Relaxed structures: Fm-3m NdSb(100) on Fm-3m KCl(100)

5 cells of NdSb(100) on 5 of KCl(100), with [03-1] along [01-3]; the film is strained by −2.3% and −2.3% in the plane and +0.5% along its normal. The learned potential PET-MAD placed the film on the substrate, for up to three pairs of terminations. DFT then relaxed up to 6 Å on each side of the interface, with the rest of the substrate held and the rest of the film rigid, and the same atoms of each slab alone.

The interface (30 Cl, 30 K, 20 Nd and 20 Sb atoms), relaxed in r2SCAN+rVV10:
100
Lattice="4.4126 8.8252 0 -8.8252 4.4126 0 0 0 43.2" pbc="T T F"
Cl -0.002 0.002 7.029
Cl -4.415 4.414 7.029
Cl -0.002 4.414 7.029
Cl -4.415 8.827 7.029
Cl -0.002 8.827 7.029
K -2.207 2.208 7.055
K -6.62 6.621 7.055
K -2.207 6.621 7.055
K 2.205 6.621 7.055
K -2.207 11.033 7.055
Cl -2.204 2.209 10.148
K -8.818 4.418 10.147
K -4.405 4.418 10.147
K 0.007 4.418 10.147
Cl -6.617 6.622 10.148
Cl -2.204 6.622 10.148
Cl 2.209 6.622 10.148
K -4.405 8.83 10.147
K 0.007 8.83 10.147
Cl -2.204 11.035 10.148
Cl 0 0 13.272
K -2.206 2.206 13.272
Cl -4.413 4.413 13.272
Cl 0 4.413 13.272
K -6.619 6.619 13.272
K -2.206 6.619 13.272
K 2.206 6.619 13.272
Cl -4.413 8.825 13.272
Cl 0 8.825 13.272
K -2.206 11.031 13.272
K 0 0 16.392
Cl -2.206 2.206 16.392
K -4.413 4.413 16.392
K 0 4.413 16.392
Cl -6.619 6.619 16.392
Cl -2.206 6.619 16.392
Cl 2.206 6.619 16.392
K -4.413 8.825 16.392
K 0 8.825 16.392
Cl -2.206 11.031 16.392
K -2.227 2.176 19.447
Cl -8.791 4.414 19.492
Cl 0.007 4.394 19.509
K 2.227 6.624 19.456
Cl -0.03 8.793 19.486
K -2.202 11.016 19.515
Cl -4.416 4.461 19.591
K -6.646 6.609 19.558
K -2.168 6.593 19.574
Cl -4.407 8.747 19.595
Cl -2.207 2.142 22.418
Cl 2.198 6.633 22.437
K 0.016 4.35 22.616
K 0.006 8.844 22.637
Cl -2.207 10.99 22.563
K -4.418 13.155 22.637
K -4.355 4.392 22.722
K -4.482 8.804 22.718
Cl -2.003 6.507 23.13
Cl -6.766 6.615 23.128
Sb -1.692 2.974 26.155
Sb 1.851 5.608 26.157
Nd -1.278 6.08 26.168
Nd -7.396 6.92 26.165
Sb -0.798 9.165 26.238
Sb -3.458 12.658 26.231
Sb -4.338 6.496 26.252
Nd 2.285 8.701 26.421
Nd -4.776 3.397 26.493
Nd -3.89 9.597 26.497
Nd -1.659 2.977 29.436
Nd 1.82 5.598 29.437
Sb -1.247 6.052 29.445
Sb -7.418 6.937 29.448
Sb -4.768 3.4 29.544
Nd -4.333 6.494 29.463
Sb 2.287 8.7 29.513
Nd -0.801 9.121 29.473
Sb -3.897 9.589 29.546
Nd -3.451 12.694 29.472
Sb -1.685 2.966 32.666
Nd -4.775 3.405 32.683
Sb 1.845 5.614 32.666
Nd -1.245 6.053 32.683
Sb -4.333 6.496 32.666
Nd -7.422 6.935 32.683
Nd 2.285 8.7 32.683
Sb -0.803 9.144 32.666
Nd -3.892 9.583 32.683
Sb -3.45 12.674 32.666
Nd -1.685 2.971 35.864
Nd 1.845 5.619 35.864
Nd -4.332 6.501 35.864
Nd -0.802 9.149 35.864
Nd -3.45 12.679 35.864
Sb -4.773 3.413 36.036
Sb -1.243 6.061 36.036
Sb -7.421 6.943 36.036
Sb 2.287 8.708 36.036
Sb -3.891 9.591 36.036

The strained slab of Fm-3m NdSb(100) alone (20 Nd and 20 Sb atoms), relaxed in r2SCAN+rVV10:
40
Lattice="4.4126 8.8252 0 -8.8252 4.4126 0 0 0 23.04" pbc="T T F"
Sb -1.686 2.972 6.663
Sb 1.844 5.619 6.663
Sb -4.334 6.502 6.663
Sb -0.804 9.149 6.663
Sb -3.451 12.679 6.663
Nd -4.775 3.413 6.859
Nd -1.245 6.06 6.859
Nd -7.423 6.943 6.859
Nd 2.285 8.708 6.859
Nd -3.893 9.59 6.859
Nd -1.688 2.966 9.93
Nd 1.842 5.614 9.93
Nd -4.335 6.496 9.93
Nd -0.805 9.144 9.93
Nd -3.453 12.674 9.93
Sb -4.777 3.408 9.979
Sb -1.246 6.055 9.979
Sb -7.424 6.938 9.979
Sb 2.284 8.703 9.979
Sb -3.894 9.585 9.979
Sb -1.689 2.961 13.145
Sb 1.841 5.609 13.145
Sb -4.336 6.491 13.145
Sb -0.806 9.139 13.145
Sb -3.454 12.669 13.145
Nd -4.779 3.4 13.162
Nd -1.248 6.048 13.162
Nd -7.426 6.93 13.162
Nd 2.281 8.695 13.162
Nd -3.896 9.578 13.162
Nd -1.689 2.966 16.343
Nd 1.841 5.614 16.343
Nd -4.336 6.496 16.343
Nd -0.806 9.144 16.343
Nd -3.454 12.674 16.343
Sb -4.777 3.408 16.516
Sb -1.247 6.056 16.516
Sb -7.425 6.938 16.516
Sb 2.283 8.703 16.516
Sb -3.895 9.586 16.516
